Relaxed structures: Fm-3m Al(111) on P63/mmc LaSeF(0001)

9 cells of Al(111) on 4 of LaSeF(0001), with [01-1] along [11-20]; the film is strained by −0.3% and −0.3% in the plane and +0.4% along its normal. The learned potential PET-MAD placed the film on the substrate, for up to three pairs of terminations. DFT then relaxed up to 6 Å on each side of the interface, with the rest of the substrate held and the rest of the film rigid, and the same atoms of each slab alone.

The interface (Al54F20La20Se20), relaxed in r2SCAN+rVV10:
114
Lattice="-8.4107 0 0 4.2054 -7.2839 0 0 0 48" pbc="T T F"
Se -4.077 -7.21 7.135
Se -6.18 -3.568 7.135
F -0.27 -5.011 8.421
F -2.372 -1.369 8.421
La 2.196 -6.018 8.721
La 0.093 -2.376 8.721
F -4.106 -4.803 9.059
F -6.209 -1.161 9.059
La -2.202 -6.13 9.164
La -4.305 -2.488 9.164
Se 0.065 -7.244 10.996
Se 2.031 -3.683 11.031
Se -2.038 -3.602 10.996
Se -0.072 -0.041 11.031
F -2.103 -6.07 13.063
F 2.103 -6.07 13.063
La -4.205 -4.856 13.063
La 0 -4.856 13.063
F -4.205 -2.428 13.063
F 0 -2.428 13.063
La -6.308 -1.214 13.063
La -2.103 -1.214 13.063
Se -2.103 -3.642 15.112
Se 2.103 -3.642 15.112
Se -4.205 0 15.112
Se 0 0 15.112
La -2.103 -6.07 17.16
La 2.103 -6.07 17.16
F -4.205 -4.856 17.16
F 0 -4.856 17.16
La -4.205 -2.428 17.16
La 0 -2.428 17.16
F -6.308 -1.214 17.16
F -2.103 -1.214 17.16
Se -2.103 -3.642 19.208
Se 2.103 -3.642 19.208
Se -4.205 0 19.208
Se 0 0 19.208
F -2.103 -6.07 21.256
F 2.103 -6.07 21.256
La -4.205 -4.856 21.256
La 0 -4.856 21.256
F -4.205 -2.428 21.256
F 0 -2.428 21.256
La -6.308 -1.214 21.256
La -2.103 -1.214 21.256
Se -4.171 -7.266 23.341
Se -0.013 -7.259 23.314
Se -2.088 -3.671 23.314
Se -6.305 -3.642 23.321
La -4.174 -2.41 25.253
F -2.053 -1.187 25.329
La -2.096 -6.071 25.393
La 2.125 -6.098 25.387
La -0.013 -2.395 25.387
F -4.3 -4.838 25.527
F 0.138 -4.776 25.485
F -6.335 -1.308 25.519
Se -2.162 -3.601 27.179
Se -4.185 -0.055 27.182
Al 0.002 -0.032 28.267
Al 2.803 -4.934 29.125
Al 1.39 -2.48 29.111
Al -2.871 -4.992 29.273
Al -1.339 -2.383 29.302
Al -5.733 -0.057 29.281
Al -2.683 -0.072 29.299
Al 0.03 -4.879 29.447
Al -4.269 -2.508 29.422
Al -4.298 -5.754 31.598
Al -1.493 -5.734 31.646
Al 1.358 -5.744 31.625
Al -5.715 -3.323 31.609
Al -2.858 -3.325 31.618
Al -0.071 -3.28 31.626
Al -7.128 -0.869 31.581
Al -4.288 -0.848 31.608
Al -1.466 -0.877 31.684
Al -2.934 -6.515 33.923
Al -0.13 -6.515 33.923
Al 2.674 -6.515 33.923
Al -4.335 -4.087 33.923
Al -1.532 -4.087 33.923
Al 1.272 -4.087 33.923
Al -5.737 -1.659 33.923
Al -2.933 -1.659 33.923
Al -0.13 -1.659 33.923
Al -2.934 -4.897 36.229
Al -0.13 -4.897 36.229
Al 2.674 -4.897 36.229
Al -4.335 -2.469 36.229
Al -1.532 -2.469 36.229
Al 1.272 -2.469 36.229
Al -5.737 -0.041 36.229
Al -2.933 -0.041 36.229
Al -0.13 -0.041 36.229
Al -4.333 -5.704 38.531
Al -1.529 -5.704 38.531
Al 1.274 -5.704 38.531
Al -5.735 -3.276 38.531
Al -2.931 -3.276 38.531
Al -0.128 -3.276 38.531
Al -7.137 -0.848 38.531
Al -4.333 -0.848 38.531
Al -1.529 -0.848 38.531
Al -2.934 -6.513 40.855
Al -0.131 -6.513 40.855
Al 2.673 -6.513 40.855
Al -4.336 -4.085 40.855
Al -1.533 -4.085 40.855
Al 1.271 -4.085 40.855
Al -5.738 -1.657 40.855
Al -2.934 -1.657 40.855
Al -0.131 -1.657 40.855

The strained slab of Fm-3m Al(111) alone (Al54), relaxed in r2SCAN+rVV10:
54
Lattice="-8.4107 0 0 4.2054 -7.2839 0 0 0 25.6" pbc="T T F"
Al -2.791 -4.923 7
Al 0.013 -4.923 7
Al 2.817 -4.923 7
Al -4.192 -2.495 7
Al -1.389 -2.495 7
Al 1.415 -2.495 7
Al -5.594 -0.067 7
Al -2.791 -0.067 7
Al 0.013 -0.067 7
Al -4.203 -5.726 9.349
Al -1.4 -5.726 9.349
Al 1.404 -5.726 9.349
Al -5.605 -3.298 9.349
Al -2.802 -3.298 9.349
Al 0.002 -3.298 9.349
Al -7.007 -0.87 9.349
Al -4.203 -0.87 9.349
Al -1.4 -0.87 9.349
Al -2.823 -6.524 11.647
Al -0.019 -6.524 11.647
Al 2.784 -6.524 11.647
Al -4.225 -4.096 11.647
Al -1.421 -4.096 11.647
Al 1.383 -4.096 11.647
Al -5.626 -1.668 11.647
Al -2.823 -1.668 11.647
Al -0.019 -1.668 11.647
Al -2.823 -4.906 13.953
Al -0.019 -4.906 13.953
Al 2.784 -4.906 13.953
Al -4.225 -2.478 13.953
Al -1.421 -2.478 13.953
Al 1.383 -2.478 13.953
Al -5.626 -0.05 13.953
Al -2.823 -0.05 13.953
Al -0.019 -0.05 13.953
Al -4.222 -5.713 16.255
Al -1.419 -5.713 16.255
Al 1.385 -5.713 16.255
Al -5.624 -3.285 16.255
Al -2.821 -3.285 16.255
Al -0.017 -3.285 16.255
Al -7.026 -0.857 16.255
Al -4.222 -0.857 16.255
Al -1.419 -0.857 16.255
Al -2.824 -6.522 18.579
Al -0.02 -6.522 18.579
Al 2.783 -6.522 18.579
Al -4.226 -4.094 18.579
Al -1.422 -4.094 18.579
Al 1.382 -4.094 18.579
Al -5.627 -1.666 18.579
Al -2.824 -1.666 18.579
Al -0.02 -1.666 18.579

The interface (Al54F20La20Se20), relaxed in r2SCAN+rVV10:
114
Lattice="-8.4107 0 0 4.2054 -7.2839 0 0 0 50.4" pbc="T T F"
F -3.636 -4.532 7.531
F -5.739 -0.89 7.531
La -2.314 -6.198 8.64
La -4.417 -2.556 8.64
Se -2.137 -3.663 10.238
Se -4.24 -0.021 10.238
Se 2.102 -3.642 10.315
Se -0.001 0 10.315
F -2.073 -6.056 12.347
F 2.086 -6.084 12.311
La -4.209 -4.862 12.331
La 0.014 -4.853 12.309
F -4.175 -2.413 12.347
F -0.017 -2.442 12.311
La -6.312 -1.221 12.331
La -2.089 -1.211 12.309
Se -2.103 -3.642 14.378
Se 2.103 -3.642 14.378
Se -4.205 0 14.378
Se 0 0 14.378
La -2.103 -6.07 16.427
La 2.103 -6.07 16.427
F -4.205 -4.856 16.427
F 0 -4.856 16.427
La -4.205 -2.428 16.427
La 0 -2.428 16.427
F -6.308 -1.214 16.427
F -2.103 -1.214 16.427
Se -2.103 -3.642 18.475
Se 2.103 -3.642 18.475
Se -4.205 0 18.475
Se 0 0 18.475
F -2.103 -6.07 20.523
F 2.103 -6.07 20.523
La -4.205 -4.856 20.523
La 0 -4.856 20.523
F -4.205 -2.428 20.523
F 0 -2.428 20.523
La -6.308 -1.214 20.523
La -2.103 -1.214 20.523
Se -2.103 -3.642 22.571
Se 2.103 -3.642 22.571
Se -4.205 0 22.571
Se 0 0 22.571
La -2.072 -6.062 24.613
La 2.08 -6.085 24.594
F 0.044 -4.841 24.618
La -4.181 -2.408 24.614
La -0.006 -2.433 24.621
F -6.319 -1.222 24.609
F -2.066 -1.186 24.618
F -4.262 -4.892 24.731
Se 0.044 -7.259 26.625
Se -2.085 -3.634 26.581
Se -6.351 -3.539 26.776
Se -8.338 -0.097 26.774
La -4.112 -4.81 28.099
La -6.023 -1.056 28.384
F -2.188 -5.859 29.238
F -4.061 -2.619 29.235
Al -2.25 -5.439 31.042
Al -3.718 -2.89 31.035
Al -0.937 -2.983 31.327
Al -5.059 -5.358 31.394
Al 0.521 -5.372 31.383
Al -6.54 -2.959 31.422
Al -7.932 -0.564 31.411
Al -2.284 -0.508 31.378
Al -5.096 -0.523 31.568
Al -3.711 -6.158 33.698
Al 1.893 -6.168 33.73
Al -0.933 -6.143 33.726
Al -5.099 -3.726 33.701
Al -2.346 -3.74 33.652
Al 0.479 -3.741 33.709
Al -3.702 -1.337 33.745
Al -0.928 -1.317 33.719
Al -6.542 -1.329 33.758
Al -2.367 -6.949 36.019
Al 0.437 -6.949 36.019
Al 3.24 -6.949 36.019
Al -3.769 -4.521 36.019
Al -0.965 -4.521 36.019
Al 1.838 -4.521 36.019
Al -5.17 -2.093 36.019
Al -2.367 -2.093 36.019
Al 0.437 -2.093 36.019
Al -5.17 -5.33 38.325
Al -2.367 -5.33 38.325
Al 0.437 -5.33 38.325
Al -6.572 -2.902 38.325
Al -3.769 -2.902 38.325
Al -0.965 -2.902 38.325
Al -7.974 -0.475 38.325
Al -5.17 -0.475 38.325
Al -2.367 -0.475 38.325
Al -3.766 -6.138 40.627
Al -0.963 -6.138 40.627
Al 1.841 -6.138 40.627
Al -5.168 -3.71 40.627
Al -2.365 -3.71 40.627
Al 0.439 -3.71 40.627
Al -6.57 -1.282 40.627
Al -3.766 -1.282 40.627
Al -0.963 -1.282 40.627
Al -2.368 -6.947 42.951
Al 0.436 -6.947 42.951
Al 3.239 -6.947 42.951
Al -3.769 -4.519 42.951
Al -0.966 -4.519 42.951
Al 1.838 -4.519 42.951
Al -5.171 -2.091 42.951
Al -2.368 -2.091 42.951
Al 0.436 -2.091 42.951
